Relaxed structures: P42/m La2Pd2O5(110) on P63/mmc WS2(0001)

1 cell of La2Pd2O5(110) on 6 of WS2(0001), with [001] along [1-100]; the film is strained by +0.6% and −2.2% in the plane and +1.1% along its normal. The learned potential PET-MAD placed the film on the substrate, for up to three pairs of terminations. DFT then relaxed up to 6 Å on each side of the interface, with the rest of the substrate held and the rest of the film rigid, and the same atoms of each slab alone.

The strained slab of P42/m La2Pd2O5(110) alone (20 La, 50 O and 20 Pd atoms), relaxed in r2SCAN+rVV10:
90
Lattice="0 5.4861 0 -9.5022 0 0 0 0 35.84" pbc="T T F"
O -4.803 1.099 6.638
O -4.801 3.951 6.638
La -9.448 2.525 6.8
Pd -6.246 5.267 7.043
O -7.748 1.145 7.469
O -7.747 3.902 7.47
La -3.122 5.268 7.658
Pd -4.54 2.525 7.995
O -1.083 1.172 8.186
O -1.082 3.88 8.182
Pd -7.227 2.523 8.869
La -8.854 5.268 9.174
O -3.983 1.17 9.444
O -3.982 3.878 9.444
Pd -5.43 5.266 9.823
La -1.902 2.525 10.076
O -6.876 1.114 10.299
O -6.876 3.931 10.299
O -0.179 1.13 11.235
O -0.181 3.919 11.24
La -5.122 2.523 11.401
Pd -1.583 5.27 11.782
O -3.004 1.201 12.166
O -3.008 3.871 12.174
La -7.651 5.258 12.387
Pd -9.273 2.521 12.683
O -5.889 1.149 13.144
O -5.886 3.891 13.145
Pd -2.497 2.526 13.603
La -4.126 5.271 13.902
O -8.769 1.175 14.115
O -8.767 3.846 14.123
Pd -0.69 5.261 14.506
La -6.638 2.523 14.908
O -2.106 1.119 15.035
O -2.116 3.928 15.039
O -4.906 1.116 16.023
O -4.916 3.928 16.028
La -0.384 2.52 16.153
Pd -6.334 5.27 16.555
O -7.756 1.201 16.939
O -7.759 3.871 16.947
La -2.9 5.258 17.16
Pd -4.522 2.521 17.456
O -1.138 1.149 17.917
O -1.135 3.891 17.918
Pd -7.248 2.526 18.376
La -8.877 5.271 18.675
O -4.018 1.175 18.888
O -4.016 3.846 18.896
Pd -5.441 5.261 19.28
La -1.887 2.523 19.681
O -6.857 1.119 19.809
O -6.867 3.928 19.812
O -0.155 1.116 20.796
O -0.165 3.928 20.801
La -5.135 2.52 20.926
Pd -1.583 5.27 21.329
O -3.004 1.201 21.712
O -3.008 3.871 21.72
La -7.651 5.258 21.933
Pd -9.273 2.521 22.229
O -5.889 1.149 22.69
O -5.886 3.891 22.692
Pd -2.497 2.526 23.149
La -4.126 5.271 23.448
O -8.769 1.175 23.661
O -8.767 3.846 23.669
Pd -0.69 5.261 24.053
La -6.644 2.517 24.431
O -2.095 1.126 24.591
O -2.095 3.915 24.596
O -4.892 1.114 25.555
O -4.89 3.916 25.557
La -0.37 2.522 25.72
Pd -6.338 5.257 26.011
O -7.777 1.167 26.391
O -7.786 3.868 26.392
La -2.923 5.261 26.665
Pd -4.521 2.514 26.99
O -1.179 1.166 27.644
O -1.179 3.873 27.643
Pd -7.244 2.519 27.852
La -8.653 5.266 28.177
O -4.013 1.136 28.406
O -4.013 3.895 28.403
Pd -5.545 5.26 28.802
La -2.265 2.519 29.039
O -6.977 1.108 29.21
O -6.984 3.932 29.207

The interface (20 La, 50 O, 20 Pd, 48 S and 24 W atoms), relaxed in r2SCAN+rVV10:
162
Lattice="0 5.4861 0 -9.5022 0 0 0 0 61.44" pbc="T T F"
S -7.917 0.913 6.575
S -4.75 0.913 6.575
S -1.582 0.913 6.575
S -9.501 3.656 6.575
S -6.334 3.656 6.575
S -3.166 3.656 6.575
W -6.335 1.827 8.136
W -3.168 1.827 8.136
W -0.001 1.827 8.136
W -7.919 4.57 8.136
W -4.752 4.57 8.136
W -1.584 4.57 8.136
S -7.918 0.914 9.699
S -4.751 0.914 9.699
S -1.584 0.914 9.699
S -6.335 3.657 9.699
S -3.167 3.657 9.699
S 0 3.657 9.699
S -6.335 1.829 12.751
S -3.167 1.829 12.751
S 0 1.829 12.751
S -7.918 4.572 12.751
S -4.751 4.572 12.751
S -1.584 4.572 12.751
W -7.918 0.914 14.313
W -4.751 0.914 14.313
W -1.584 0.914 14.313
W -6.335 3.657 14.313
W -3.167 3.657 14.313
W 0 3.657 14.313
S -6.335 1.829 15.875
S -3.167 1.829 15.875
S 0 1.829 15.875
S -7.918 4.572 15.875
S -4.751 4.572 15.875
S -1.584 4.572 15.875
S -7.918 0.914 18.961
S -4.751 0.914 18.961
S -1.584 0.914 18.961
S -6.335 3.657 18.961
S -3.167 3.657 18.961
S 0 3.657 18.961
W -6.335 1.829 20.523
W -3.167 1.829 20.523
W 0 1.829 20.523
W -7.918 4.572 20.523
W -4.751 4.572 20.523
W -1.584 4.572 20.523
S -7.918 0.914 22.085
S -4.751 0.914 22.085
S -1.584 0.914 22.085
S -6.335 3.657 22.085
S -3.167 3.657 22.085
S 0 3.657 22.085
S -6.34 0.004 25.141
S -3.161 0.002 25.14
S -0.003 0.003 25.147
S -7.926 2.746 25.14
S -4.749 2.745 25.133
S -1.575 2.744 25.142
W -6.341 1.843 26.697
W -3.159 1.837 26.7
W 0.001 1.829 26.714
W -7.929 4.568 26.705
W -4.749 4.573 26.692
W -1.578 4.566 26.708
S -6.349 0.014 28.249
S -3.156 0.01 28.253
S -7.918 2.747 28.28
S -4.749 2.732 28.258
S -1.582 2.743 28.283
S -0.004 5.484 28.281
La -4.774 4.6 30.853
O -2.959 0.465 31.489
O -2.96 3.247 31.475
Pd -4.309 1.857 32.033
O -5.737 0.481 32.428
O -5.737 3.234 32.424
La -0.996 1.855 32.64
Pd -2.605 4.597 32.956
O -8.847 0.524 33.353
O -8.846 3.184 33.352
Pd -5.329 4.599 33.884
La -7.124 1.854 34.015
O -2.134 0.468 34.364
O -2.132 3.239 34.363
Pd -3.573 1.855 34.744
La -9.48 4.597 35.032
O -4.986 0.521 35.276
O -4.986 3.191 35.276
O -7.789 0.524 36.23
O -7.791 3.186 36.235
La -3.223 4.599 36.382
Pd -9.22 1.852 36.754
O -1.139 0.436 37.138
O -1.143 3.252 37.145
La -5.786 1.865 37.358
Pd -7.408 4.602 37.654
O -4.023 0.488 38.115
O -4.021 3.231 38.117
Pd -0.631 4.597 38.575
La -2.261 1.851 38.874
O -6.904 0.462 39.087
O -6.901 3.277 39.094
Pd -8.326 1.862 39.478
La -4.773 4.6 39.88
O -0.241 0.518 40.007
O -0.251 3.195 40.011
O -3.04 0.52 40.995
O -3.051 3.195 41
La -8.021 4.602 41.125
Pd -4.469 1.852 41.527
O -5.89 0.436 41.911
O -5.894 3.252 41.919
La -1.035 1.865 42.132
Pd -2.656 4.602 42.428
O -8.774 0.488 42.889
O -8.772 3.231 42.89
Pd -5.383 4.597 43.348
La -7.012 1.851 43.647
O -2.153 0.462 43.86
O -2.15 3.277 43.868
Pd -3.575 1.862 44.251
La -0.022 4.6 44.653
O -4.992 0.518 44.78
O -5.002 3.195 44.784
O -7.791 0.52 45.768
O -7.802 3.195 45.773
La -3.27 4.602 45.898
Pd -9.22 1.852 46.3
O -1.139 0.436 46.684
O -1.143 3.252 46.692
La -5.786 1.865 46.905
Pd -7.408 4.602 47.201
O -4.023 0.488 47.662
O -4.021 3.231 47.663
Pd -0.631 4.597 48.121
La -2.261 1.851 48.42
O -6.904 0.462 48.633
O -6.901 3.277 48.641
Pd -8.326 1.862 49.025
La -4.814 4.605 49.399
O -0.256 0.529 49.539
O -0.256 3.189 49.545
O -3.04 0.522 50.526
O -3.036 3.208 50.526
La -8.079 4.604 50.726
Pd -4.453 1.866 51.042
O -5.886 0.469 51.414
O -5.891 3.261 51.415
La -0.93 1.865 51.757
Pd -2.7 4.609 51.925
O -8.713 0.534 52.399
O -8.715 3.197 52.402
Pd -5.435 4.608 52.831
La -7.074 1.864 53.098
O -2.321 0.478 53.419
O -2.318 3.253 53.416
Pd -3.736 1.866 53.828
O -5.1 0.466 54.337
O -5.102 3.264 54.335
La -3.338 4.605 54.944

The strained slab of P42/m La2Pd2O5(110) alone (20 La, 50 O and 20 Pd atoms), relaxed in r2SCAN+rVV10:
90
Lattice="0 5.4861 0 -9.5022 0 0 0 0 38.4" pbc="T T F"
La -4.726 4.601 7.148
O -2.95 0.46 7.763
O -2.95 3.256 7.763
Pd -4.301 1.858 8.302
O -5.721 0.471 8.682
O -5.721 3.245 8.683
La -0.988 1.857 8.996
Pd -2.596 4.601 9.259
O -8.835 0.526 9.675
O -8.833 3.187 9.675
Pd -5.322 4.602 10.166
La -7.112 1.856 10.333
O -2.138 0.465 10.675
O -2.137 3.252 10.675
Pd -3.578 1.859 11.044
La -9.469 4.599 11.373
O -4.988 0.52 11.565
O -4.988 3.197 11.565
O -7.78 0.529 12.534
O -7.782 3.185 12.54
La -3.222 4.602 12.7
Pd -9.217 1.855 13.063
O -1.137 0.438 13.447
O -1.14 3.254 13.455
La -5.783 1.867 13.668
Pd -7.405 4.604 13.964
O -4.021 0.49 14.425
O -4.019 3.233 14.427
Pd -0.629 4.599 14.884
La -2.258 1.853 15.183
O -6.901 0.464 15.396
O -6.899 3.279 15.404
Pd -8.324 1.864 15.788
La -4.77 4.602 16.189
O -0.238 0.52 16.317
O -0.248 3.197 16.321
O -3.038 0.522 17.304
O -3.048 3.197 17.309
La -8.019 4.605 17.434
Pd -4.466 1.855 17.837
O -5.888 0.438 18.22
O -5.891 3.254 18.228
La -1.032 1.867 18.441
Pd -2.654 4.604 18.737
O -8.772 0.49 19.198
O -8.77 3.233 19.2
Pd -5.38 4.599 19.658
La -7.009 1.853 19.956
O -2.15 0.464 20.169
O -2.148 3.279 20.177
Pd -3.573 1.864 20.561
La -0.019 4.602 20.963
O -4.989 0.52 21.09
O -4.999 3.197 21.094
O -7.789 0.522 22.078
O -7.799 3.197 22.082
La -3.267 4.605 22.208
Pd -9.217 1.855 22.61
O -1.137 0.438 22.994
O -1.14 3.254 23.002
La -5.783 1.867 23.215
Pd -7.405 4.604 23.511
O -4.021 0.49 23.971
O -4.019 3.233 23.973
Pd -0.629 4.599 24.431
La -2.258 1.853 24.73
O -6.901 0.464 24.942
O -6.899 3.279 24.95
Pd -8.324 1.864 25.334
La -4.811 4.607 25.709
O -0.254 0.531 25.849
O -0.253 3.192 25.854
O -3.037 0.524 26.835
O -3.034 3.21 26.836
La -8.076 4.606 27.036
Pd -4.45 1.868 27.351
O -5.883 0.471 27.723
O -5.888 3.263 27.724
La -0.928 1.868 28.066
Pd -2.697 4.611 28.235
O -8.71 0.536 28.708
O -8.713 3.199 28.712
Pd -5.433 4.61 29.14
La -7.072 1.866 29.408
O -2.318 0.481 29.728
O -2.315 3.255 29.725
Pd -3.733 1.869 30.138
O -5.098 0.469 30.647
O -5.099 3.266 30.645
La -3.335 4.608 31.254
